Relaxed crystal structures

Co2VSi (Fm-3m), no spin, relaxed in r2SCAN:
{"group": "Fm-3m", "cell": {"a": 5.598}, "sites": [["Co", "8c", 0.25, 0.25, 0.25], ["V", "4a", 0, 0, 0], ["Si", "4b", 0.5, 0.5, 0.5]]}

MnCoZn2 (I4/mmm), relaxed in r2SCAN:
{"group": "I4/mmm", "cell": {"a": 3.648, "c": 7.658}, "sites": [["Mn", "2a", 0, 0, 0], ["Co", "2b", 0, 0, 0.5], ["Zn", "4d", 0, 0.5, 0.25]]}

Ni2CoGa (Fm-3m), relaxed in r2SCAN:
{"group": "Fm-3m", "cell": {"a": 5.687}, "sites": [["Ni", "8c", 0.25, 0.25, 0.25], ["Co", "4a", 0, 0, 0], ["Ga", "4b", 0.5, 0.5, 0.5]]}

FeCo2Be (Fm-3m), relaxed in PBEsol:
{"group": "Fm-3m", "cell": {"a": 5.382}, "sites": [["Co", "8c", 0.25, 0.25, 0.25], ["Fe", "4a", 0, 0, 0], ["Be", "4b", 0.5, 0.5, 0.5]]}

FeCo2Be (P4/mmm), relaxed in r2SCAN:
{"group": "P4/mmm", "cell": {"a": 2.76, "c": 5.339}, "sites": [["Be", "1a", 0, 0, 0], ["Fe", "1b", 0, 0, 0.5], ["Co", "2h", 0.5, 0.5, 0.2378]]}

FeCo2Be (P4/mmm), relaxed in r2SCAN:
{"group": "P4/mmm", "cell": {"a": 2.742, "c": 10.71}, "sites": [["Co", "1c", 0.5, 0.5, 0], ["Be", "2g", 0, 0, 0.111], ["Co", "2h", 0.5, 0.5, 0.2341], ["Fe", "2g", 0, 0, 0.3628], ["Co", "1d", 0.5, 0.5, 0.5]]}
